Relaxed surfaces of MgPd8H6 (P-1)

Miller indices refer to the conventional cell with roughly a = 4.9 Å, b = 5.2 Å, c = 7.5 Å, alpha = 93.9°, beta = 104.1°, gamma = 118.4°. A slab's termination, or an adsorbate's site, needn't be the most stable one. Unless it was free, the lattice is the bulk crystal's, which may come from another functional.

A (001) slab (12 H, 2 Mg and 16 Pd atoms), relaxed in RPBE:
30
Lattice="4.9129 0 0 -2.4641 4.6635 0 0 0 27.3126" pbc="T T F"
H 0.007 1.514 7.244
H 2.38 3.048 7.218
H 0.002 4.578 7.229
Pd 1.694 1.497 7.827
Pd -0.763 3.048 7.797
Pd 1.689 4.591 7.833
Pd 3.486 1.522 10.098
Mg 1.011 3.036 10.078
Pd -1.44 4.57 10.105
H 2.378 1.483 11.574
H 2.337 4.548 11.55
Pd 0.513 1.447 12.434
Pd 0.523 4.583 12.401
Pd 2.919 3.025 12.479
H -0.223 3.041 12.979
H 0.667 1.422 14.333
Pd 2.438 1.438 14.833
Pd -0.07 3.017 14.879
Pd 2.369 4.544 14.911
H 2.979 2.981 15.739
H 0.555 4.579 15.762
Mg -0.567 1.427 17.235
Pd 1.871 2.942 17.214
Pd -0.58 4.557 17.208
Pd 1.207 1.415 19.515
Pd -1.25 2.967 19.486
Pd 1.203 4.537 19.48
H 2.977 1.415 20.094
H 0.437 2.95 20.068
H -2.022 4.549 20.084

A (001) slab with C added as an adsorbate (1 C, 36 H, 6 Mg and 48 Pd atoms), relaxed in RPBE with the first 45 atoms held:
91
Lattice="-7.3616 -4.6635 0 7.377 -4.6635 0 0 0 27.3126" pbc="T T F"
H 0.022 -7.813 5.994
H -2.518 -6.279 5.968
H 2.395 -6.279 5.968
H -4.896 -4.749 5.979
H 0.017 -4.749 5.979
H 4.93 -4.749 5.979
H -2.442 -3.149 5.994
H 2.471 -3.149 5.994
H -0.069 -1.615 5.968
Pd -0.748 -6.279 6.547
Pd 4.165 -6.279 6.547
Pd 1.701 -1.615 6.547
Pd 1.709 -7.83 6.577
Pd -3.208 -4.736 6.583
Pd 1.705 -4.736 6.583
Pd 6.617 -4.736 6.583
Pd -0.755 -3.167 6.577
Pd 4.158 -3.167 6.577
Pd -1.412 -7.805 8.848
Mg -3.886 -6.291 8.828
Mg 1.027 -6.291 8.828
Pd -3.876 -3.141 8.848
Pd 1.037 -3.141 8.848
Mg -1.438 -1.627 8.828
Pd -6.338 -4.757 8.855
Pd -1.425 -4.757 8.855
Pd 3.488 -4.757 8.855
H -2.56 -4.779 10.3
H 2.352 -4.779 10.3
H -4.983 -3.18 10.324
H -0.071 -3.18 10.324
H 4.842 -3.18 10.324
H -0.112 -0.116 10.3
Pd 0.529 -7.88 11.184
Pd -1.979 -6.302 11.229
Pd 2.934 -6.302 11.229
Pd -4.374 -4.744 11.151
Pd 0.539 -4.744 11.151
Pd 5.452 -4.744 11.151
Pd -1.935 -3.216 11.184
Pd 2.978 -3.216 11.184
Pd 0.47 -1.638 11.229
H -0.207 -6.286 11.729
H 4.705 -6.286 11.729
H 2.241 -1.622 11.729
H 0.739 -7.901 13.063
H 3.184 -3.259 13.071
H -1.748 -3.243 13.086
Pd 0.021 -3.253 13.604
Pd -4.87 -3.205 13.585
Pd 4.95 -3.235 13.587
Pd 2.428 -1.678 13.629
Pd -2.446 -1.636 13.636
Pd -0.006 -6.319 13.651
Pd -2.489 -4.797 13.688
Pd 2.432 -4.79 13.665
Pd -0.016 -0.106 13.693
H -1.796 -6.347 14.424
H -4.304 -4.751 14.378
H 3.051 -6.333 14.498
H 0.578 -4.766 14.539
H 5.576 -4.723 14.514
H 0.606 -1.694 14.464
Mg -0.487 -7.876 16.026
Pd -3.013 -6.488 15.969
Pd 1.945 -6.379 15.985
Pd -5.422 -4.773 15.957
Pd -0.543 -4.811 16.004
Pd 4.418 -4.782 15.975
Mg 1.919 -3.305 16.01
Mg -2.931 -3.187 15.951
Pd -0.464 -1.729 15.98
H -3.892 -5.152 16.71
Pd 3.723 -6.377 18.217
Pd 6.206 -4.842 18.224
Pd 1.232 -7.894 18.322
Pd -1.282 -6.394 18.342
Pd 1.218 -4.836 18.269
Pd -1.189 -3.197 18.253
Pd 3.728 -3.408 18.408
Pd 1.316 -1.692 18.407
Pd -3.633 -4.69 18.492
H -1.78 -8.018 18.946
H 0.398 -6.418 18.885
H -1.815 -4.713 18.906
H 0.506 -3.312 18.862
H -2.015 -1.719 18.885
C -4.252 -6.414 19.034
H 2.835 -4.949 18.951
H -6.944 -4.722 18.956
H -4.439 -3.081 19.014

A (001) slab with C added as an adsorbate (1 C, 36 H, 6 Mg and 48 Pd atoms), relaxed in RPBE with the first 45 atoms held:
91
Lattice="-7.3616 -4.6635 0 7.377 -4.6635 0 0 0 27.3126" pbc="T T F"
H 0.022 -7.813 5.994
H -2.518 -6.279 5.968
H 2.395 -6.279 5.968
H -4.896 -4.749 5.979
H 0.017 -4.749 5.979
H 4.93 -4.749 5.979
H -2.442 -3.149 5.994
H 2.471 -3.149 5.994
H -0.069 -1.615 5.968
Pd -0.748 -6.279 6.547
Pd 4.165 -6.279 6.547
Pd 1.701 -1.615 6.547
Pd 1.709 -7.83 6.577
Pd -3.208 -4.736 6.583
Pd 1.705 -4.736 6.583
Pd 6.617 -4.736 6.583
Pd -0.755 -3.167 6.577
Pd 4.158 -3.167 6.577
Pd -1.412 -7.805 8.848
Mg -3.886 -6.291 8.828
Mg 1.027 -6.291 8.828
Pd -3.876 -3.141 8.848
Pd 1.037 -3.141 8.848
Mg -1.438 -1.627 8.828
Pd -6.338 -4.757 8.855
Pd -1.425 -4.757 8.855
Pd 3.488 -4.757 8.855
H -2.56 -4.779 10.3
H 2.352 -4.779 10.3
H -4.983 -3.18 10.324
H -0.071 -3.18 10.324
H 4.842 -3.18 10.324
H -0.112 -0.116 10.3
Pd 0.529 -7.88 11.184
Pd -1.979 -6.302 11.229
Pd 2.934 -6.302 11.229
Pd -4.374 -4.744 11.151
Pd 0.539 -4.744 11.151
Pd 5.452 -4.744 11.151
Pd -1.935 -3.216 11.184
Pd 2.978 -3.216 11.184
Pd 0.47 -1.638 11.229
H -0.207 -6.286 11.729
H 4.705 -6.286 11.729
H 2.241 -1.622 11.729
H 0.717 -7.916 13.081
H 3.137 -3.251 13.103
H -1.724 -3.233 13.076
Pd 0.058 -3.205 13.543
Pd -0.04 -6.344 13.645
Pd 4.91 -3.257 13.615
Pd -4.891 -3.236 13.595
Pd -2.481 -1.659 13.648
Pd 2.462 -1.625 13.635
Pd -2.471 -4.766 13.67
Pd 2.422 -4.825 13.688
Pd -0.052 -0.118 13.669
H 0.645 -4.761 14.408
H 0.603 -1.672 14.438
H -1.878 -6.354 14.473
H 3.033 -6.379 14.496
H 5.468 -4.774 14.56
H -4.292 -4.738 14.562
Pd -0.467 -4.676 15.91
Mg 2.027 -3.212 15.913
Mg -0.589 -7.966 16.009
Pd 1.851 -6.478 15.993
Pd -2.94 -6.343 15.977
Pd -5.432 -4.782 15.985
Pd 4.384 -4.848 16.027
Mg -2.95 -3.243 16.008
Pd -0.488 -1.76 15.959
H 1.764 -6.424 17.866
Pd 1.38 -4.651 18.137
Pd -1.112 -6.127 18.195
Pd 1.367 -1.816 18.21
Pd 3.617 -6.506 18.327
Pd 6.145 -5.072 18.345
Pd -3.673 -4.778 18.28
Pd -1.181 -3.268 18.268
Pd 1.004 -8.067 18.37
Pd 4.055 -3.219 18.386
H 3.077 -4.703 18.733
H -4.34 -6.419 18.822
H -4.544 -3.398 18.931
H 0.568 -3.27 18.909
H 0.523 -0.386 18.915
C -1.298 -7.883 19.05
H -2.054 -4.644 18.979
H -2.153 -1.963 19.032
H -1.217 -7.834 20.157

A (001) slab (36 H, 6 Mg and 48 Pd atoms), relaxed in RPBE with the first 45 atoms held:
90
Lattice="-7.3616 -4.6635 0 7.377 -4.6635 0 0 0 27.3126" pbc="T T F"
H 0.022 -7.813 5.994
H -2.518 -6.279 5.968
H 2.395 -6.279 5.968
H -4.896 -4.749 5.979
H 0.017 -4.749 5.979
H 4.93 -4.749 5.979
H -2.442 -3.149 5.994
H 2.471 -3.149 5.994
H -0.069 -1.615 5.968
Pd -0.748 -6.279 6.547
Pd 4.165 -6.279 6.547
Pd 1.701 -1.615 6.547
Pd 1.709 -7.83 6.577
Pd -3.208 -4.736 6.583
Pd 1.705 -4.736 6.583
Pd 6.617 -4.736 6.583
Pd -0.755 -3.167 6.577
Pd 4.158 -3.167 6.577
Pd -1.412 -7.805 8.848
Mg -3.886 -6.291 8.828
Mg 1.027 -6.291 8.828
Pd -3.876 -3.141 8.848
Pd 1.037 -3.141 8.848
Mg -1.438 -1.627 8.828
Pd -6.338 -4.757 8.855
Pd -1.425 -4.757 8.855
Pd 3.488 -4.757 8.855
H -2.56 -4.779 10.3
H 2.352 -4.779 10.3
H -4.983 -3.18 10.324
H -0.071 -3.18 10.324
H 4.842 -3.18 10.324
H -0.112 -0.116 10.3
Pd 0.529 -7.88 11.184
Pd -1.979 -6.302 11.229
Pd 2.934 -6.302 11.229
Pd -4.374 -4.744 11.151
Pd 0.539 -4.744 11.151
Pd 5.452 -4.744 11.151
Pd -1.935 -3.216 11.184
Pd 2.978 -3.216 11.184
Pd 0.47 -1.638 11.229
H -0.207 -6.286 11.729
H 4.705 -6.286 11.729
H 2.241 -1.622 11.729
H 0.716 -7.882 13.088
H 3.167 -3.267 13.085
H -1.711 -3.238 13.076
Pd 0.059 -3.226 13.542
Pd 4.946 -3.262 13.583
Pd -4.887 -3.169 13.635
Pd 2.471 -1.659 13.638
Pd -2.436 -1.643 13.596
Pd -0.029 -6.298 13.657
Pd -2.491 -4.764 13.658
Pd 2.435 -4.809 13.719
Pd 0.007 -0.116 13.653
H -1.862 -6.36 14.442
H 5.513 -4.76 14.525
H -4.282 -4.732 14.501
H 0.621 -4.741 14.529
H 0.66 -1.679 14.479
H 2.913 -6.332 14.631
Pd -2.882 -6.418 15.95
Pd -0.532 -4.627 15.948
Mg -2.972 -3.159 15.94
Pd -0.423 -1.747 15.932
Mg -0.495 -7.998 15.961
Pd 4.428 -4.869 15.967
Pd -5.341 -4.79 15.973
Mg 2.049 -3.183 16.014
Pd 1.816 -6.364 16.105
H 0.946 -6.292 17.874
Pd -0.943 -6.332 18.111
Pd -3.405 -4.772 18.144
Pd 6.299 -4.913 18.212
Pd -1.218 -3.121 18.2
Pd 3.725 -6.402 18.278
Pd 1.304 -4.507 18.284
Pd 3.948 -3.327 18.341
Pd 1.364 -8.073 18.35
Pd 1.456 -1.653 18.427
H -2.65 -6.353 18.622
H -0.621 -7.93 18.748
H 2.951 -4.889 18.729
H 4.727 -5.098 18.902
H -4.945 -4.735 18.922
H 0.372 -3.018 18.9
H -6.888 -4.913 19.016
H 2.358 -3.034 19.035

A (001) slab with CH3 added as an adsorbate (1 C, 39 H, 6 Mg and 48 Pd atoms), relaxed in RPBE with the first 45 atoms held:
94
Lattice="-7.3616 -4.6635 0 7.377 -4.6635 0 0 0 27.3126" pbc="T T F"
H 0.022 -7.813 5.994
H -2.518 -6.279 5.968
H 2.395 -6.279 5.968
H -4.896 -4.749 5.979
H 0.017 -4.749 5.979
H 4.93 -4.749 5.979
H -2.442 -3.149 5.994
H 2.471 -3.149 5.994
H -0.069 -1.615 5.968
Pd -0.748 -6.279 6.547
Pd 4.165 -6.279 6.547
Pd 1.701 -1.615 6.547
Pd 1.709 -7.83 6.577
Pd -3.208 -4.736 6.583
Pd 1.705 -4.736 6.583
Pd 6.617 -4.736 6.583
Pd -0.755 -3.167 6.577
Pd 4.158 -3.167 6.577
Pd -1.412 -7.805 8.848
Mg -3.886 -6.291 8.828
Mg 1.027 -6.291 8.828
Pd -3.876 -3.141 8.848
Pd 1.037 -3.141 8.848
Mg -1.438 -1.627 8.828
Pd -6.338 -4.757 8.855
Pd -1.425 -4.757 8.855
Pd 3.488 -4.757 8.855
H -2.56 -4.779 10.3
H 2.352 -4.779 10.3
H -4.983 -3.18 10.324
H -0.071 -3.18 10.324
H 4.842 -3.18 10.324
H -0.112 -0.116 10.3
Pd 0.529 -7.88 11.184
Pd -1.979 -6.302 11.229
Pd 2.934 -6.302 11.229
Pd -4.374 -4.744 11.151
Pd 0.539 -4.744 11.151
Pd 5.452 -4.744 11.151
Pd -1.935 -3.216 11.184
Pd 2.978 -3.216 11.184
Pd 0.47 -1.638 11.229
H -0.207 -6.286 11.729
H 4.705 -6.286 11.729
H 2.241 -1.622 11.729
H 0.708 -7.908 13.087
H -1.75 -3.244 13.085
H 3.161 -3.244 13.087
Pd -0.037 -6.32 13.645
Pd -4.894 -3.223 13.573
Pd 0.023 -3.236 13.595
Pd 4.924 -3.237 13.595
Pd -2.483 -1.648 13.634
Pd 2.431 -1.648 13.623
Pd -2.496 -4.782 13.676
Pd 2.407 -4.792 13.663
Pd -0.042 -0.121 13.676
H 3.059 -6.344 14.434
H -1.837 -6.347 14.505
H 0.612 -4.767 14.521
H 5.505 -4.757 14.527
H -4.305 -4.748 14.505
H 0.558 -1.693 14.491
Pd 1.865 -6.412 15.939
Mg -0.544 -7.945 16.015
Pd -2.926 -6.387 15.977
Pd -5.413 -4.799 15.952
Pd -0.569 -4.763 15.977
Pd 4.367 -4.79 15.971
Mg -2.988 -3.223 15.986
Mg 1.96 -3.206 15.957
Pd -0.542 -1.728 15.965
H 1.766 -6.373 17.789
Pd 1.181 -8.047 18.25
Pd 6.118 -4.88 18.247
Pd -3.64 -4.806 18.227
Pd 1.266 -4.648 18.155
Pd 1.257 -1.709 18.234
Pd 3.629 -6.404 18.268
Pd -1.237 -3.209 18.275
Pd 3.763 -3.212 18.261
Pd -1.12 -6.3 18.411
H -1.813 -7.918 18.735
H -4.44 -6.382 18.829
H 2.96 -4.701 18.801
H -6.948 -4.861 18.9
H -1.98 -4.722 18.873
H -4.4 -3.347 18.861
H 0.53 -3.21 18.896
H -2.114 -1.757 18.923
C -0.629 -6.435 20.466
H -0.059 -7.343 20.682
H -0.062 -5.531 20.706
H -1.604 -6.45 20.963
